Relaxed point defects in Cu2MgSiS4 (Pmn21)

Each is one defect in a periodic cell, named by the atoms that it adds and removes. Nearby atoms may have rearranged, and its site needn't be the most stable one. Unless it was free, the lattice is the bulk crystal's, which may come from another functional.

One S vacancy (Cu16Mg8S31Si8, charge -2), loosely relaxed in r2SCAN:
63
Lattice="7.5424 6.4064 -6.1701 7.5424 -6.4064 -6.1701 -7.5424 6.4064 -6.1701" pbc="T T T"
S 7.545 4.37 -16.413
S 5.633 7.58 -16.215
Cu 5.696 5.378 -15.457
S 3.763 1.94 -13.335
S 11.326 1.938 -13.332
S 3.767 8.319 -13.344
S 1.689 5.242 -13.101
S 5.821 5.354 -13.144
S 7.544 2.294 -13.019
Mg 3.745 4.195 -12.366
Si 7.546 4.34 -12.392
Cu 1.871 7.417 -12.368
Cu 5.721 7.571 -12.38
Cu 1.832 1.098 -12.341
Cu 5.663 1.15 -12.306
Cu 9.425 1.148 -12.307
Cu 13.259 1.097 -12.339
Si 0.007 4.022 -12.216
S 7.546 -1.948 -10.216
S 7.547 4.451 -10.241
S -2.058 7.409 -10.07
S 2.055 7.407 -10.068
S 5.452 7.421 -10.106
S 5.454 1.049 -10.032
S 9.637 1.057 -10.032
S 1.917 1.175 -10.046
S 3.741 -2.289 -9.921
S 11.346 -2.285 -9.925
S 3.651 4.131 -9.901
Mg 0.001 3.116 -9.613
Cu 1.852 -1.027 -9.286
Si 3.708 2.087 -9.318
Si 11.387 2.089 -9.317
Mg 7.544 2.181 -9.322
Cu 5.584 5.231 -9.274
Mg -0.002 8.471 -9.323
Si 3.757 8.467 -9.303
Cu 5.632 -1.149 -9.196
Cu 9.458 -1.142 -9.2
Cu -1.224 5.48 -9.119
Cu 1.168 5.51 -9.111
S 3.78 1.911 -7.174
S 7.545 -4.304 -7.129
S 1.729 -1.054 -6.973
S 0.001 2.357 -6.952
S -5.81 5.293 -6.972
S 5.816 5.294 -6.972
S 5.862 -1.166 -6.928
S 7.544 2.237 -6.861
S -1.759 5.373 -6.861
S 1.755 5.374 -6.868
Mg 3.806 -2.212 -6.195
Cu 5.675 1.008 -6.198
Cu 1.825 1.165 -6.212
Mg -3.77 4.143 -6.21
Mg 3.771 4.145 -6.216
Si 0 4.347 -6.185
Si 7.546 4.278 -6.215
S 2.09 1.015 -3.937
S 3.908 -2.27 -3.727
Mg 0 2.146 -3.339
Cu 1.968 -1.174 -3.105
Si 3.785 2.064 -3.136

One interstitial Si atom (Cu16Mg8S32Si9, charge +2), relaxed in r2SCAN:
65
Lattice="7.5424 6.4064 -6.1701 7.5424 -6.4064 -6.1701 -7.5424 6.4064 -6.1701" pbc="T T T"
S 7.57 4.478 -16.43
S 5.493 7.399 -16.271
Cu 5.662 5.248 -15.438
S 3.77 8.203 -13.387
S 11.313 1.919 -13.326
S 3.771 2.064 -13.342
S 1.689 5.37 -13.169
S 5.849 5.369 -13.17
S 7.572 2.299 -13.054
Cu 9.416 1.109 -12.362
Cu 13.211 1.109 -12.361
Cu 1.837 1.157 -12.444
Cu 5.704 1.158 -12.441
Mg 3.769 4.341 -12.394
Si 7.556 4.347 -12.413
Cu 1.84 7.533 -12.343
Cu 5.701 7.53 -12.343
Si 3.773 0.074 -11.409
S 7.51 -1.928 -10.26
S -0.005 4.462 -10.276
S 7.544 4.465 -10.277
S 9.589 0.993 -10.101
S -2.046 7.439 -10.058
S 2.037 7.433 -10.077
S 5.503 7.432 -10.077
S 3.768 -2.39 -9.99
S 2.076 1.106 -10.023
S 5.466 1.108 -10.021
S 11.311 -2.295 -9.921
S 3.769 4.187 -9.925
Mg 0.009 8.624 -9.352
Cu 9.417 -1.157 -9.266
Cu 1.971 -1.131 -9.285
Cu 5.565 -1.133 -9.287
Si 11.312 1.997 -9.344
Mg -0.147 2.264 -9.302
Mg 7.689 2.268 -9.301
Cu -1.917 5.258 -9.288
Cu 1.863 5.295 -9.256
Cu 5.674 5.294 -9.256
Si 3.77 8.391 -9.28
Si 3.77 2.225 -9.19
S 3.771 1.992 -7.105
S 1.748 -1.051 -6.999
S 5.791 -1.052 -6.999
S -5.836 5.33 -7.011
S -1.71 5.33 -7.011
S 1.723 5.364 -6.99
S 5.815 5.363 -6.989
S 7.511 -4.108 -6.885
S 0.011 2.293 -6.862
S 7.529 2.293 -6.861
Mg -3.774 3.994 -6.324
Mg 3.769 -2.239 -6.223
Si 7.527 -2.061 -6.243
Cu 1.865 1.102 -6.17
Cu 5.676 1.101 -6.169
Si 0.03 4.332 -6.219
Mg 3.769 4.267 -6.195
Si 7.51 4.333 -6.219
S 2.043 1.031 -3.888
S 3.77 -2.349 -3.761
Si 3.769 2.063 -3.198
Mg -0.012 2.217 -3.183
Cu 1.914 -1.149 -3.118

S in place of one Si atom (Cu16Mg8S33Si7, charge +2), loosely relaxed in r2SCAN:
64
Lattice="7.5424 6.4064 -6.1701 7.5424 -6.4064 -6.1701 -7.5424 6.4064 -6.1701" pbc="T T T"
S 7.542 4.485 -16.42
S 5.48 7.444 -16.226
Cu 5.636 5.277 -15.422
S 11.29 1.915 -13.335
S 3.772 1.953 -13.339
S 3.787 8.379 -13.326
S 1.724 5.376 -13.124
S 5.817 5.387 -13.144
S 7.526 2.325 -13.03
Cu 5.646 1.085 -12.359
Cu 9.395 1.093 -12.355
Mg 3.785 4.204 -12.386
Si 7.536 4.356 -12.374
Cu 5.724 7.553 -12.363
Cu 1.885 1.127 -12.335
Cu 13.197 1.13 -12.334
Cu 1.876 7.544 -12.339
S -0.012 4.479 -10.258
S 7.534 4.475 -10.246
S 2.065 1.025 -10.058
S 5.496 1.044 -10.053
S 9.589 1.059 -10.053
S -2.041 7.464 -10.079
S 2.044 7.455 -10.062
S 5.5 7.453 -10.069
S 7.605 -1.93 -10.048
S 3.785 -2.295 -9.928
S 11.327 -2.299 -9.943
S 3.75 4.116 -9.926
Mg 0.005 2.19 -9.452
Cu 1.908 -1.143 -9.261
Si 3.77 2.068 -9.302
Si 11.319 2.079 -9.298
Mg 7.538 2.229 -9.308
Cu -1.896 5.325 -9.267
Cu 5.628 5.277 -9.26
Si 3.779 8.469 -9.307
Mg 0 8.652 -9.324
Cu 5.709 -1.184 -9.241
Cu 9.483 -1.123 -9.206
Cu 1.87 5.311 -9.238
S 3.76 1.974 -7.159
S -1.764 5.432 -7.062
S 1.719 -1.038 -6.981
S 5.8 -1.045 -6.97
S -5.838 5.38 -6.984
S 1.662 5.396 -7.015
S 5.815 5.376 -6.982
S 0.03 2.233 -6.903
S 7.54 -4.117 -6.805
S 7.543 2.306 -6.848
Mg 3.751 -2.233 -6.225
Si 7.533 -2.067 -6.232
Cu 1.857 1.111 -6.18
Cu 5.661 1.128 -6.193
Mg -3.813 4.222 -6.226
S -0.021 4.244 -6.25
Mg 3.787 4.22 -6.235
Si 7.534 4.353 -6.218
S 2.047 1.041 -3.893
S 3.769 -2.289 -3.764
Cu 1.894 -1.128 -3.09
Si 3.768 2.064 -3.14
Mg 0 2.158 -3.079

S in place of one Si atom (Cu16Mg8S33Si7, charge +1, atomic moments summing to 0.8 μB), loosely relaxed in r2SCAN:
64
Lattice="7.5424 6.4064 -6.1701 7.5424 -6.4064 -6.1701 -7.5424 6.4064 -6.1701" pbc="T T T"
S 7.543 4.477 -16.428
S 5.478 7.441 -16.226
Cu 5.641 5.274 -15.426
S 11.303 1.933 -13.342
S 3.761 1.964 -13.342
S 3.784 8.38 -13.332
S 5.821 5.37 -13.151
S 1.734 5.387 -13.099
S 7.533 2.311 -13.023
Cu 5.641 1.097 -12.362
Cu 9.413 1.092 -12.355
Mg 3.781 4.205 -12.391
Si 7.54 4.345 -12.38
Cu 5.708 7.536 -12.364
Cu 1.881 1.126 -12.335
Cu 13.197 1.125 -12.332
Cu 1.878 7.565 -12.34
S -0.013 4.482 -10.246
S 7.539 4.466 -10.249
S 2.063 1.029 -10.059
S 5.493 1.042 -10.059
S 9.589 1.045 -10.054
S 5.493 7.446 -10.07
S -2.045 7.484 -10.079
S 2.039 7.47 -10.067
S 7.565 -1.971 -9.963
S 3.782 -2.296 -9.938
S 11.312 -2.288 -9.942
S 3.763 4.109 -9.937
Mg 0.001 2.195 -9.428
Cu 1.908 -1.141 -9.262
Si 3.772 2.067 -9.306
Si 11.312 2.073 -9.303
Mg 7.539 2.216 -9.32
Cu -1.923 5.33 -9.282
Cu 1.893 5.312 -9.263
Cu 5.635 5.278 -9.26
Si 3.775 8.473 -9.313
Mg -0.002 8.647 -9.316
Cu 5.672 -1.151 -9.205
Cu 9.448 -1.129 -9.19
S 3.764 1.969 -7.166
S -1.798 5.442 -7.079
S 1.724 -1.052 -6.985
S -5.828 5.377 -6.984
S 1.732 5.403 -7.046
S 5.815 5.373 -6.983
S 5.802 -1.028 -6.939
S 0.023 2.2 -6.918
S 7.545 2.314 -6.862
S 7.537 -4.109 -6.79
Mg 3.761 -2.225 -6.232
Si 7.539 -2.053 -6.217
Cu 1.864 1.101 -6.189
Cu 5.67 1.152 -6.182
Mg -3.79 4.227 -6.234
S 0.003 4.239 -6.249
Mg 3.78 4.216 -6.233
Si 7.539 4.354 -6.225
S 2.05 1.04 -3.897
S 3.761 -2.298 -3.78
Cu 1.898 -1.126 -3.088
Mg 0 2.141 -3.067
Si 3.764 2.076 -3.144

Cu in place of one S atom (Cu17Mg8S31Si8, charge +1), relaxed in r2SCAN:
64
Lattice="7.5424 6.4064 -6.1701 7.5424 -6.4064 -6.1701 -7.5424 6.4064 -6.1701" pbc="T T T"
S 7.541 4.448 -16.438
S 5.527 7.483 -16.202
Cu 5.641 5.289 -15.481
S 3.771 1.942 -13.339
S 11.311 1.941 -13.338
S 3.767 8.429 -13.34
S 5.839 5.345 -13.202
S 1.721 5.388 -13.146
S 7.54 2.285 -13.036
Mg 3.748 4.193 -12.423
Si 7.542 4.317 -12.382
Cu 1.864 1.146 -12.322
Cu 5.67 1.109 -12.348
Cu 9.409 1.11 -12.348
Cu 13.218 1.144 -12.321
Cu 5.369 7.304 -12.261
Cu 1.882 7.562 -12.349
S 7.542 -1.914 -10.27
S 7.542 4.467 -10.258
S -0.001 4.494 -10.241
S 5.478 1.047 -10.068
S 9.604 1.049 -10.068
S -2.064 7.454 -10.071
S 2.063 7.454 -10.073
S 2.014 1.077 -10.032
S 3.779 4.125 -9.963
S 5.526 7.482 -10.046
S 3.778 -2.281 -9.937
S 11.304 -2.279 -9.938
Cu 1.9 -1.116 -9.312
Cu 5.654 -1.116 -9.253
Cu 9.428 -1.115 -9.253
Si 3.765 2.087 -9.324
Si 11.318 2.085 -9.324
Mg 7.541 2.203 -9.335
Cu -1.915 5.285 -9.254
Cu 1.914 5.287 -9.254
Cu 5.642 5.292 -9.26
Si 3.762 8.495 -9.303
Mg 0 8.603 -9.338
Mg -0.001 2.278 -9.246
S 3.773 2.024 -7.17
S 1.703 -1.063 -7.033
S 5.818 -1.019 -6.975
S -5.828 5.39 -6.983
S -1.707 5.356 -6.992
S 1.705 5.357 -6.992
S 5.826 5.39 -6.984
S 7.54 2.307 -6.873
S 7.541 -4.084 -6.829
Cu 0.005 2.015 -6.503
Mg 3.792 -2.215 -6.252
Si -0.001 4.27 -6.254
Si 7.541 -2.041 -6.207
Cu 5.656 1.154 -6.178
Mg -3.772 4.271 -6.224
Mg 3.769 4.272 -6.225
Si 7.542 4.35 -6.234
Cu 2.178 0.894 -6.089
S 2.016 1.074 -3.875
S 3.762 -2.283 -3.791
Cu 1.899 -1.116 -3.089
Si 3.779 2.089 -3.134
Mg 0 2.291 -3.093
